Relaxed structures: Cmcm ZrSi2(010) on Fm-3m CaS(100)

5 cells of ZrSi2(010) on 4 of CaS(100), with [201] along [011]; the film is strained by −1.9% and −2.4% in the plane and +1.9% along its normal. The learned potential PET-MAD placed the film on the substrate, for up to three pairs of terminations. DFT then relaxed up to 6 Å on each side of the interface, with the rest of the substrate held and the rest of the film rigid, and the same atoms of each slab alone.

The interface (28 Ca, 28 S, 40 Si and 20 Zr atoms), relaxed in r2SCAN+rVV10:
116
Lattice="8.0386 0 0 0 8.0386 0 0 0 46.08" pbc="T T F"
S 2.013 2.008 6.759
S 6.032 2.008 6.759
Ca 0.003 4.017 6.84
Ca 4.023 4.017 6.84
S 2.013 6.027 6.759
S 6.032 6.027 6.759
Ca 0.003 8.036 6.84
Ca 4.023 8.036 6.84
S 0 -0.001 9.633
S 4.02 -0.001 9.633
Ca 2.012 2.009 9.599
Ca 6.031 2.009 9.599
S 0 4.019 9.633
S 4.02 4.019 9.633
Ca 2.012 6.028 9.599
Ca 6.031 6.028 9.599
Ca 0 0 12.456
Ca 4.019 0 12.456
S 2.01 2.01 12.456
S 6.029 2.01 12.456
Ca 0 4.019 12.456
Ca 4.019 4.019 12.456
S 2.01 6.029 12.456
S 6.029 6.029 12.456
S 0 0 15.298
S 4.019 0 15.298
Ca 2.01 2.01 15.298
Ca 6.029 2.01 15.298
S 0 4.019 15.298
S 4.019 4.019 15.298
Ca 2.01 6.029 15.298
Ca 6.029 6.029 15.298
Ca 0 0 18.14
Ca 4.019 0 18.14
S 2.01 2.01 18.14
S 6.029 2.01 18.14
Ca 0 4.019 18.14
Ca 4.019 4.019 18.14
S 2.01 6.029 18.14
S 6.029 6.029 18.14
S 0.035 0.022 20.949
Ca 2.03 2.022 20.948
S 4.023 0.01 20.976
Ca 6.034 2.006 20.996
S 0.012 4.011 20.968
S 4.038 4.03 20.984
Ca 2.025 6.03 20.995
Ca 6.053 6.049 20.969
S 2.025 2.033 23.738
S 6.143 6.124 23.705
Ca 0.159 8.003 23.724
Ca 4.092 0.081 23.789
Ca 7.963 3.923 23.754
Ca 3.966 4.101 23.784
S 6.003 2.013 24.113
S 2.036 6.016 24.09
Zr 1.921 1.943 26.384
Zr 6.612 0.374 26.523
Zr 3.429 6.664 26.639
Zr 5.2 3.417 26.666
Zr 0.327 5.223 26.654
Si 7.638 2.77 27.126
Si 1.048 7.646 27.054
Si 4.205 1.036 27.153
Si 2.73 4.267 27.168
Si 5.883 5.915 27.214
Si 0.286 1.116 28.698
Si 3.508 2.697 28.745
Si 1.884 5.952 28.741
Si 6.728 4.306 28.775
Si 5.102 7.549 28.761
Zr 2.686 0.31 29.648
Zr 1.1 3.513 29.649
Zr 4.3 5.128 29.648
Zr 7.522 6.744 29.648
Zr 5.919 1.903 29.662
Si 6.717 0.304 31.802
Si 4.306 1.108 31.804
Si 1.893 1.911 31.802
Si 7.521 2.716 31.804
Si 5.109 3.519 31.802
Si 2.698 4.324 31.804
Si 0.286 5.127 31.802
Si 5.914 5.931 31.804
Si 3.501 6.735 31.802
Si 1.091 7.539 31.804
Zr 0.285 1.109 33.964
Zr 3.501 2.716 33.964
Zr 6.716 4.324 33.964
Zr 1.893 5.932 33.964
Zr 5.108 7.54 33.964
Si 2.697 0.304 34.806
Si 5.912 1.912 34.806
Si 1.089 3.52 34.806
Si 4.305 5.128 34.806
Si 7.52 6.735 34.806
Si 6.718 0.305 36.36
Si 1.895 1.912 36.36
Si 5.111 3.52 36.36
Si 0.288 5.128 36.36
Si 3.503 6.736 36.36
Zr 4.306 1.107 37.148
Zr 7.521 2.714 37.148
Zr 2.698 4.322 37.148
Zr 5.913 5.93 37.148
Zr 1.09 7.537 37.148
Si 0.285 1.11 39.349
Si 3.501 2.718 39.349
Si 6.716 4.326 39.349
Si 1.893 5.934 39.349
Si 5.109 7.541 39.349
Si 2.699 0.299 39.35
Si 5.914 1.907 39.35
Si 1.091 3.515 39.35
Si 4.307 5.123 39.35
Si 7.522 6.73 39.35

The strained slab of Cmcm ZrSi2(010) alone (40 Si and 20 Zr atoms), relaxed in r2SCAN+rVV10:
60
Lattice="8.0386 0 0 0 8.0386 0 0 0 25.92" pbc="T T F"
Zr 6.766 0.329 6.571
Zr 1.942 1.935 6.571
Zr 5.159 3.544 6.571
Zr 0.334 5.152 6.571
Zr 3.55 6.76 6.571
Si 4.355 1.133 7.072
Si 7.57 2.74 7.073
Si 2.746 4.348 7.062
Si 5.961 5.956 7.073
Si 1.139 7.563 7.077
Si 0.335 1.133 8.692
Si 3.55 2.742 8.688
Si 6.766 4.348 8.691
Si 1.944 5.953 8.69
Si 5.158 7.564 8.691
Zr 2.747 0.329 9.606
Zr 5.962 1.937 9.606
Zr 1.139 3.544 9.607
Zr 4.355 5.152 9.607
Zr 7.57 6.759 9.606
Si 6.766 0.328 11.754
Si 4.355 1.133 11.756
Si 1.942 1.936 11.754
Si 7.571 2.74 11.756
Si 5.158 3.544 11.754
Si 2.747 4.348 11.756
Si 0.335 5.151 11.754
Si 5.963 5.956 11.756
Si 3.55 6.759 11.754
Si 1.14 7.563 11.756
Zr 0.334 1.133 13.916
Zr 3.55 2.741 13.916
Zr 6.765 4.349 13.916
Zr 1.942 5.956 13.916
Zr 5.157 7.564 13.916
Si 2.746 0.329 14.757
Si 5.961 1.937 14.757
Si 1.138 3.544 14.757
Si 4.354 5.152 14.757
Si 7.569 6.76 14.757
Si 6.768 0.329 16.311
Si 1.944 1.937 16.311
Si 5.16 3.545 16.311
Si 0.337 5.152 16.311
Si 3.552 6.76 16.311
Zr 4.355 1.131 17.099
Zr 7.57 2.739 17.099
Zr 2.747 4.346 17.099
Zr 5.962 5.954 17.099
Zr 1.139 7.562 17.099
Si 2.748 0.324 19.302
Si 0.335 1.135 19.3
Si 5.963 1.932 19.302
Si 3.55 2.743 19.3
Si 1.14 3.539 19.302
Si 6.765 4.35 19.3
Si 4.356 5.147 19.302
Si 1.942 5.958 19.3
Si 7.571 6.755 19.302
Si 5.158 7.566 19.3

The interface (28 Ca, 28 S, 40 Si and 20 Zr atoms), relaxed in r2SCAN+rVV10:
116
Lattice="8.0386 0 0 0 8.0386 0 0 0 46.08" pbc="T T F"
S 2.013 2.008 6.588
S 6.032 2.008 6.588
S 2.013 6.027 6.588
S 6.032 6.027 6.588
Ca 0.003 4.017 6.669
Ca 4.023 4.017 6.669
Ca 0.003 8.036 6.669
Ca 4.023 8.036 6.669
Ca 2.012 2.009 9.428
Ca 6.031 2.009 9.428
Ca 2.012 6.028 9.428
Ca 6.031 6.028 9.428
S 0 -0.001 9.463
S 4.02 -0.001 9.463
S 0 4.019 9.463
S 4.02 4.019 9.463
Ca 0 0 12.286
Ca 4.019 0 12.286
S 2.01 2.01 12.286
S 6.029 2.01 12.286
Ca 0 4.019 12.286
Ca 4.019 4.019 12.286
S 2.01 6.029 12.286
S 6.029 6.029 12.286
S 0 0 15.128
S 4.019 0 15.128
Ca 2.01 2.01 15.128
Ca 6.029 2.01 15.128
S 0 4.019 15.128
S 4.019 4.019 15.128
Ca 2.01 6.029 15.128
Ca 6.029 6.029 15.128
Ca 0 0 17.97
Ca 4.019 0 17.97
S 2.01 2.01 17.97
S 6.029 2.01 17.97
Ca 0 4.019 17.97
Ca 4.019 4.019 17.97
S 2.01 6.029 17.97
S 6.029 6.029 17.97
S 0.025 0.017 20.816
Ca 2.029 2.019 20.787
Ca 6.019 1.998 20.796
S 0.005 4.004 20.8
S 4.013 4.035 20.801
Ca 1.988 6.02 20.788
Ca 6.036 6.041 20.796
S 3.992 8.023 20.816
S 5.999 1.982 23.573
Ca 4.122 4.037 23.634
Ca 7.932 4.002 23.633
S 6.055 6.058 23.574
Ca 4.062 0.003 23.678
S 2.076 2.053 23.653
S 1.939 5.986 23.655
Ca 7.992 8.037 23.677
Si 2.713 2.391 25.878
Si 1.295 5.648 25.88
Si 7.643 0.869 26.654
Si 6.023 4.02 26.653
Si 4.402 7.172 26.658
Zr 5.175 1.599 27.026
Zr 6.871 6.441 27.024
Zr 2.003 0.001 27.096
Zr 0.432 3.264 27.117
Zr 3.575 4.776 27.117
Si 6.023 0.001 29.206
Si 3.607 0.811 29.215
Si 1.202 1.614 29.226
Si 6.824 2.426 29.207
Si 4.409 3.205 29.221
Si 2.003 4.02 29.236
Si 7.637 4.835 29.221
Si 5.221 5.614 29.207
Si 2.805 6.426 29.226
Si 0.4 7.229 29.214
Zr 7.63 0.805 31.387
Zr 2.807 2.412 31.387
Zr 6.022 4.02 31.387
Zr 1.199 5.628 31.387
Zr 4.415 7.236 31.387
Si 2.003 0 32.228
Si 5.219 1.608 32.228
Si 0.396 3.216 32.228
Si 3.611 4.823 32.228
Si 6.826 6.431 32.228
Si 6.025 0.001 33.771
Si 1.202 1.609 33.771
Si 4.417 3.217 33.771
Si 7.632 4.824 33.771
Si 2.809 6.432 33.771
Zr 3.612 0.805 34.613
Zr 6.828 2.413 34.613
Zr 2.005 4.021 34.613
Zr 5.22 5.628 34.613
Zr 0.397 7.236 34.613
Si 2.005 0.004 36.773
Si 7.633 0.806 36.77
Si 5.22 1.612 36.773
Si 2.81 2.414 36.77
Si 0.397 3.219 36.773
Si 6.025 4.021 36.77
Si 3.613 4.827 36.773
Si 1.202 5.629 36.77
Si 6.828 6.435 36.773
Si 4.418 7.237 36.77
Zr 6.022 0.002 38.902
Zr 1.199 1.61 38.902
Zr 4.415 3.218 38.902
Zr 7.63 4.825 38.902
Zr 2.807 6.433 38.902
Si 3.61 0.806 39.567
Si 6.825 2.414 39.567
Si 2.002 4.022 39.567
Si 5.218 5.629 39.567
Si 0.394 7.237 39.567

The strained slab of Cmcm ZrSi2(010) alone (40 Si and 20 Zr atoms), relaxed in r2SCAN+rVV10:
60
Lattice="8.0386 0 0 0 8.0386 0 0 0 26.88" pbc="T T F"
Si 7.63 0.803 6.885
Si 2.807 2.411 6.883
Si 6.023 4.019 6.889
Si 1.2 5.627 6.892
Si 4.415 7.234 6.89
Zr 2.003 0 7.532
Zr 5.219 1.607 7.532
Zr 0.396 3.215 7.531
Zr 3.611 4.822 7.532
Zr 6.827 6.431 7.532
Si 6.023 0 9.666
Si 3.612 0.803 9.662
Si 1.2 1.607 9.666
Si 6.827 2.411 9.662
Si 4.415 3.215 9.666
Si 2.004 4.018 9.662
Si 7.631 4.823 9.666
Si 5.219 5.626 9.662
Si 2.808 6.431 9.666
Si 0.397 7.234 9.662
Zr 7.632 0.802 11.831
Zr 2.809 2.41 11.831
Zr 6.024 4.018 11.831
Zr 1.201 5.625 11.831
Zr 4.417 7.233 11.831
Si 5.221 1.605 12.672
Si 0.398 3.213 12.672
Si 3.613 4.821 12.672
Si 6.828 6.429 12.672
Si 2.005 8.036 12.672
Si 1.204 1.607 14.215
Si 4.419 3.214 14.215
Si 7.634 4.822 14.215
Si 2.811 6.43 14.215
Si 6.027 8.038 14.215
Zr 3.614 0.803 15.056
Zr 6.83 2.41 15.056
Zr 2.007 4.018 15.056
Zr 5.222 5.626 15.056
Zr 0.399 7.234 15.056
Si 2.007 0.001 17.216
Si 7.635 0.804 17.214
Si 5.222 1.609 17.216
Si 2.812 2.411 17.214
Si 0.399 3.217 17.216
Si 6.027 4.019 17.214
Si 3.615 4.825 17.216
Si 1.204 5.627 17.214
Si 6.83 6.432 17.216
Si 4.42 7.234 17.214
Zr 6.024 0 19.346
Zr 1.201 1.608 19.346
Zr 4.417 3.215 19.346
Zr 7.632 4.823 19.346
Zr 2.809 6.431 19.346
Si 3.612 0.804 20.011
Si 6.827 2.412 20.011
Si 2.004 4.019 20.011
Si 5.22 5.627 20.011
Si 0.396 7.235 20.011

The interface (28 Ca, 28 S, 40 Si and 20 Zr atoms), relaxed in r2SCAN+rVV10:
116
Lattice="8.0386 0 0 0 8.0386 0 0 0 46.08" pbc="T T F"
S 2.013 2.008 6.71
S 6.032 2.008 6.71
S 2.013 6.027 6.71
S 6.032 6.027 6.71
Ca 0.003 4.017 6.791
Ca 4.023 4.017 6.791
Ca 0.003 8.036 6.791
Ca 4.023 8.036 6.791
Ca 2.012 2.009 9.55
Ca 6.031 2.009 9.55
Ca 2.012 6.028 9.55
Ca 6.031 6.028 9.55
S 0 -0.001 9.584
S 4.02 -0.001 9.584
S 0 4.019 9.584
S 4.02 4.019 9.584
Ca 0 0 12.407
Ca 4.019 0 12.407
S 2.01 2.01 12.407
S 6.029 2.01 12.407
Ca 0 4.019 12.407
Ca 4.019 4.019 12.407
S 2.01 6.029 12.407
S 6.029 6.029 12.407
S 0 0 15.249
S 4.019 0 15.249
Ca 2.01 2.01 15.249
Ca 6.029 2.01 15.249
S 0 4.019 15.249
S 4.019 4.019 15.249
Ca 2.01 6.029 15.249
Ca 6.029 6.029 15.249
Ca 0 0 18.091
Ca 4.019 0 18.091
S 2.01 2.01 18.091
S 6.029 2.01 18.091
Ca 0 4.019 18.091
Ca 4.019 4.019 18.091
S 2.01 6.029 18.091
S 6.029 6.029 18.091
Ca 2.007 2.01 20.897
Ca 6.031 2.009 20.898
S 4.021 4.019 20.94
S 8.036 4.022 20.943
Ca 2.01 6.027 20.897
Ca 6.028 6.026 20.914
S 4.021 8.037 20.937
S 8.036 8.033 20.942
S 2.005 2.012 23.546
S 6.018 6.021 23.591
Ca 4.008 0 23.824
Ca 8.029 0.007 23.841
Ca 0.009 4.022 23.849
Ca 4.016 4.003 23.839
S 6.024 2.002 24.076
S 2.015 6.035 24.088
Si 6.114 1.984 26.39
Si 2.069 5.975 26.397
Si 0.488 1.187 26.74
Si 5.264 7.608 26.746
Si 2.875 0.418 26.755
Si 3.627 2.804 26.777
Si 1.276 3.57 26.799
Si 6.9 4.392 26.751
Si 4.456 5.175 26.776
Si 7.662 6.811 26.752
Zr 4.461 1.166 28.917
Zr 7.714 2.802 28.933
Zr 6.08 5.999 28.892
Zr 1.248 7.626 28.899
Zr 2.883 4.367 28.962
Si 6.886 0.381 29.742
Si 5.288 3.579 29.749
Si 0.473 5.21 29.735
Si 3.654 6.796 29.736
Si 2.064 1.974 29.75
Si 2.868 0.373 31.274
Si 6.083 1.98 31.274
Si 1.26 3.588 31.274
Si 4.475 5.196 31.274
Si 7.691 6.804 31.274
Zr 0.455 1.177 32.116
Zr 3.671 2.784 32.116
Zr 6.886 4.392 32.116
Zr 2.063 6 32.116
Zr 5.278 7.607 32.116
Si 6.886 0.371 34.278
Si 4.473 1.175 34.275
Si 2.063 1.979 34.278
Si 7.689 2.783 34.275
Si 5.278 3.587 34.278
Si 2.866 4.39 34.275
Si 0.455 5.195 34.278
Si 6.081 5.998 34.275
Si 3.671 6.802 34.278
Si 1.258 7.606 34.275
Zr 2.865 0.374 36.408
Zr 6.081 1.982 36.408
Zr 1.257 3.59 36.408
Zr 4.473 5.197 36.408
Zr 7.688 6.805 36.408
Si 0.454 1.178 37.349
Si 3.669 2.785 37.349
Si 6.885 4.393 37.349
Si 2.062 6.001 37.349
Si 5.277 7.608 37.349
Si 4.469 1.179 39.046
Si 7.684 2.787 39.046
Si 2.861 4.395 39.046
Si 6.077 6.003 39.046
Si 1.253 7.61 39.046
Zr 6.881 0.375 39.411
Zr 2.058 1.983 39.411
Zr 5.273 3.591 39.411
Zr 0.45 5.199 39.411
Zr 3.665 6.806 39.411

The strained slab of Cmcm ZrSi2(010) alone (40 Si and 20 Zr atoms), relaxed in r2SCAN+rVV10:
60
Lattice="8.0386 0 0 0 8.0386 0 0 0 25.92" pbc="T T F"
Si 2.867 0.368 6.631
Si 0.454 1.172 6.581
Si 6.084 1.976 6.632
Si 3.669 2.781 6.585
Si 1.259 3.583 6.635
Si 6.885 4.386 6.584
Si 4.47 5.19 6.634
Si 2.063 5.992 6.584
Si 7.687 6.798 6.629
Si 5.277 7.604 6.58
Zr 4.474 1.172 8.861
Zr 7.689 2.78 8.862
Zr 2.866 4.387 8.864
Zr 6.081 5.995 8.86
Zr 1.258 7.602 8.859
Si 6.885 0.367 9.619
Si 2.062 1.975 9.619
Si 5.277 3.583 9.62
Si 0.454 5.191 9.619
Si 3.67 6.799 9.619
Si 2.866 0.368 11.163
Si 6.081 1.976 11.163
Si 1.258 3.583 11.163
Si 4.474 5.191 11.163
Si 7.689 6.799 11.163
Zr 0.454 1.172 12.005
Zr 3.669 2.78 12.005
Zr 6.885 4.387 12.005
Zr 2.061 5.995 12.005
Zr 5.277 7.603 12.005
Si 6.885 0.367 14.166
Si 4.472 1.17 14.164
Si 2.061 1.974 14.166
Si 7.687 2.778 14.164
Si 5.277 3.582 14.166
Si 2.864 4.386 14.164
Si 0.454 5.19 14.166
Si 6.08 5.993 14.164
Si 3.669 6.798 14.166
Si 1.257 7.601 14.164
Zr 2.864 0.369 16.297
Zr 6.079 1.977 16.297
Zr 1.256 3.585 16.297
Zr 4.471 5.192 16.297
Zr 7.687 6.8 16.297
Si 0.452 1.173 17.238
Si 3.668 2.78 17.238
Si 6.883 4.388 17.238
Si 2.06 5.996 17.238
Si 5.276 7.604 17.238
Si 4.467 1.175 18.934
Si 7.683 2.782 18.934
Si 2.86 4.39 18.934
Si 6.075 5.998 18.934
Si 1.252 7.605 18.934
Zr 6.879 0.371 19.299
Zr 2.056 1.978 19.299
Zr 5.271 3.586 19.299
Zr 0.448 5.194 19.299
Zr 3.664 6.801 19.299
